Relaxed structures from a DFT study of HCHO adsorbed on Rh(111)

They can include metastable forms and reference structures, such as a clean host or a free molecule. Learned potentials proposed many of the starting structures, and made any amorphous part.

A slab (CH2ORh64), relaxed in rev-vdW-DF2 with the first 32 atoms held:
68
Lattice="10.7803 0 0 -5.3901 9.336 0 0 0 22.5" pbc="T T F"
Rh 0 1.556 6
Rh 2.695 1.556 6
Rh 5.39 1.556 6
Rh 8.085 1.556 6
Rh -1.347 3.89 6
Rh 1.347 3.89 6
Rh 4.043 3.89 6
Rh 6.738 3.89 6
Rh -2.695 6.224 6
Rh 0 6.224 6
Rh 2.695 6.224 6
Rh 5.39 6.224 6
Rh -4.043 8.558 6
Rh -1.348 8.558 6
Rh 1.348 8.558 6
Rh 4.043 8.558 6
Rh 1.347 0.778 8.2
Rh 4.043 0.778 8.2
Rh 6.738 0.778 8.2
Rh 9.433 0.778 8.2
Rh 0 3.112 8.2
Rh 2.695 3.112 8.2
Rh 5.39 3.112 8.2
Rh 8.085 3.112 8.2
Rh -1.347 5.446 8.2
Rh 1.347 5.446 8.2
Rh 4.043 5.446 8.2
Rh 6.738 5.446 8.2
Rh -2.695 7.78 8.2
Rh 0 7.78 8.2
Rh 2.695 7.78 8.2
Rh 5.39 7.78 8.2
Rh -0.001 0.006 10.362
Rh 2.691 0 10.356
Rh 5.38 0.005 10.363
Rh 8.079 0.007 10.363
Rh -1.347 2.338 10.366
Rh 1.351 2.333 10.376
Rh 4.03 2.332 10.371
Rh 6.725 2.338 10.367
Rh 0.018 4.656 10.402
Rh 2.69 4.666 10.358
Rh 5.362 4.656 10.401
Rh 8.08 4.67 10.368
Rh -1.353 7.001 10.362
Rh 1.343 7.005 10.36
Rh 4.037 7.005 10.363
Rh 6.734 7.004 10.362
Rh -0.031 1.556 12.529
Rh 5.402 1.555 12.53
Rh 8.075 1.57 12.532
Rh -1.356 3.898 12.535
Rh 6.725 3.898 12.536
Rh -2.702 6.232 12.531
Rh 5.394 6.245 12.529
Rh -0.02 6.251 12.53
Rh 2.684 6.286 12.519
Rh -4.05 8.57 12.526
Rh -1.359 8.567 12.527
Rh 1.337 8.575 12.527
Rh 4.039 8.573 12.529
Rh 2.689 1.533 12.612
Rh 1.345 3.934 12.598
Rh 4.024 3.931 12.597
O 2.686 3.69 14.248
C 2.673 2.331 14.528
H 1.745 2.023 15.036
H 3.591 2.007 15.048

A slab (CH2ORh64), relaxed in rev-vdW-DF2 with the first 32 atoms held:
68
Lattice="10.7803 0 0 -5.3901 9.336 0 0 0 22.5" pbc="T T F"
Rh 0 1.556 6
Rh 2.695 1.556 6
Rh 5.39 1.556 6
Rh 8.085 1.556 6
Rh -1.347 3.89 6
Rh 1.347 3.89 6
Rh 4.043 3.89 6
Rh 6.738 3.89 6
Rh -2.695 6.224 6
Rh 0 6.224 6
Rh 2.695 6.224 6
Rh 5.39 6.224 6
Rh -4.043 8.558 6
Rh -1.348 8.558 6
Rh 1.348 8.558 6
Rh 4.043 8.558 6
Rh 1.347 0.778 8.2
Rh 4.043 0.778 8.2
Rh 6.738 0.778 8.2
Rh 9.433 0.778 8.2
Rh 0 3.112 8.2
Rh 2.695 3.112 8.2
Rh 5.39 3.112 8.2
Rh 8.085 3.112 8.2
Rh -1.347 5.446 8.2
Rh 1.347 5.446 8.2
Rh 4.043 5.446 8.2
Rh 6.738 5.446 8.2
Rh -2.695 7.78 8.2
Rh 0 7.78 8.2
Rh 2.695 7.78 8.2
Rh 5.39 7.78 8.2
Rh -0.003 0.005 10.371
Rh 2.686 0.007 10.363
Rh 5.381 0.003 10.363
Rh 8.08 0.003 10.364
Rh -1.337 2.328 10.387
Rh 1.351 2.331 10.363
Rh 4.032 2.335 10.364
Rh 6.733 2.333 10.369
Rh -2.688 4.663 10.359
Rh 0.011 4.657 10.386
Rh 2.678 4.659 10.384
Rh 5.378 4.666 10.363
Rh -1.351 7.001 10.366
Rh 1.341 7.002 10.363
Rh 4.035 7.005 10.363
Rh 6.733 7.007 10.358
Rh 5.363 1.557 12.531
Rh 8.064 1.556 12.532
Rh -1.387 3.908 12.529
Rh 4.057 3.905 12.524
Rh 6.729 3.891 12.527
Rh -2.711 6.225 12.526
Rh 2.693 6.248 12.526
Rh 5.384 6.224 12.527
Rh -0.02 6.253 12.528
Rh -4.05 8.522 12.516
Rh -1.359 8.56 12.532
Rh 1.336 8.568 12.529
Rh 4.028 8.554 12.53
Rh 2.678 1.545 12.63
Rh -0.01 1.554 12.604
Rh 1.342 3.946 12.597
H 0.234 1.571 14.335
C 1.42 1.992 14.298
O 1.49 3.293 14.52
H 1.87 1.347 15.081

A slab (CH2ORh64), relaxed in rev-vdW-DF2 with the first 32 atoms held:
68
Lattice="10.7803 0 0 -5.3901 9.336 0 0 0 22.5" pbc="T T F"
Rh 0 1.556 6
Rh 2.695 1.556 6
Rh 5.39 1.556 6
Rh 8.085 1.556 6
Rh -1.347 3.89 6
Rh 1.347 3.89 6
Rh 4.043 3.89 6
Rh 6.738 3.89 6
Rh -2.695 6.224 6
Rh 0 6.224 6
Rh 2.695 6.224 6
Rh 5.39 6.224 6
Rh -4.043 8.558 6
Rh -1.348 8.558 6
Rh 1.348 8.558 6
Rh 4.043 8.558 6
Rh 1.347 0.778 8.2
Rh 4.043 0.778 8.2
Rh 6.738 0.778 8.2
Rh 9.433 0.778 8.2
Rh 0 3.112 8.2
Rh 2.695 3.112 8.2
Rh 5.39 3.112 8.2
Rh 8.085 3.112 8.2
Rh -1.347 5.446 8.2
Rh 1.347 5.446 8.2
Rh 4.043 5.446 8.2
Rh 6.738 5.446 8.2
Rh -2.695 7.78 8.2
Rh 0 7.78 8.2
Rh 2.695 7.78 8.2
Rh 5.39 7.78 8.2
Rh -0.002 0.012 10.36
Rh 2.694 0.006 10.369
Rh 5.388 0.004 10.364
Rh 8.081 0.008 10.365
Rh -1.346 2.345 10.369
Rh 4.038 2.341 10.364
Rh 6.738 2.34 10.365
Rh 1.343 2.36 10.391
Rh -2.691 4.671 10.368
Rh -0.009 4.669 10.358
Rh 2.685 4.67 10.37
Rh 5.389 4.673 10.369
Rh -4.036 7.003 10.36
Rh -1.333 6.992 10.392
Rh 1.339 7.001 10.374
Rh 4.036 7.006 10.36
Rh -0.004 1.536 12.523
Rh 2.689 1.566 12.532
Rh 5.379 1.56 12.531
Rh 8.072 1.554 12.533
Rh 4.048 3.895 12.532
Rh 6.717 3.894 12.532
Rh -2.727 6.245 12.526
Rh 5.385 6.237 12.528
Rh 2.73 6.25 12.514
Rh -4.047 8.565 12.53
Rh -1.348 8.563 12.533
Rh 1.345 8.575 12.532
Rh 4.041 8.566 12.527
Rh -1.404 3.869 12.619
Rh 1.332 3.9 12.597
Rh -0.006 6.22 12.593
O 0.504 4.976 14.244
C -0.674 4.296 14.524
H -0.487 3.339 15.037
H -1.407 4.938 15.039

A slab (CH2ORh64), relaxed in rev-vdW-DF2 with the first 32 atoms held:
68
Lattice="10.7803 0 0 -5.3901 9.336 0 0 0 22.5" pbc="T T F"
Rh 0 1.556 6
Rh 2.695 1.556 6
Rh 5.39 1.556 6
Rh 8.085 1.556 6
Rh -1.347 3.89 6
Rh 1.347 3.89 6
Rh 4.043 3.89 6
Rh 6.738 3.89 6
Rh -2.695 6.224 6
Rh 0 6.224 6
Rh 2.695 6.224 6
Rh 5.39 6.224 6
Rh -4.043 8.558 6
Rh -1.348 8.558 6
Rh 1.348 8.558 6
Rh 4.043 8.558 6
Rh 1.347 0.778 8.2
Rh 4.043 0.778 8.2
Rh 6.738 0.778 8.2
Rh 9.433 0.778 8.2
Rh 0 3.112 8.2
Rh 2.695 3.112 8.2
Rh 5.39 3.112 8.2
Rh 8.085 3.112 8.2
Rh -1.347 5.446 8.2
Rh 1.347 5.446 8.2
Rh 4.043 5.446 8.2
Rh 6.738 5.446 8.2
Rh -2.695 7.78 8.2
Rh 0 7.78 8.2
Rh 2.695 7.78 8.2
Rh 5.39 7.78 8.2
Rh -0.005 0.022 10.39
Rh 2.686 0.007 10.365
Rh 5.383 0.005 10.363
Rh 8.081 0.008 10.364
Rh -1.348 2.336 10.37
Rh 1.337 2.339 10.374
Rh 4.03 2.339 10.367
Rh 6.738 2.339 10.363
Rh -2.683 4.658 10.393
Rh 0.006 4.663 10.373
Rh 2.69 4.668 10.358
Rh 5.387 4.67 10.366
Rh -1.353 7.002 10.361
Rh 1.341 7.003 10.363
Rh 4.038 7.005 10.362
Rh 6.731 7.004 10.363
Rh 2.71 1.557 12.532
Rh 5.381 1.568 12.527
Rh 8.051 1.556 12.523
Rh 4.007 3.897 12.53
Rh 6.71 3.898 12.532
Rh -2.718 6.245 12.531
Rh 2.679 6.229 12.527
Rh 5.373 6.225 12.529
Rh -0.012 6.279 12.525
Rh -4.049 8.548 12.526
Rh -1.358 8.57 12.527
Rh 1.338 8.569 12.528
Rh 4.025 8.551 12.525
Rh -0.005 1.514 12.599
Rh -1.366 3.936 12.607
Rh 1.306 3.92 12.624
C 0.086 3.444 14.315
H -1.083 3.873 14.347
O 0.143 2.144 14.534
H 0.563 4.087 15.084
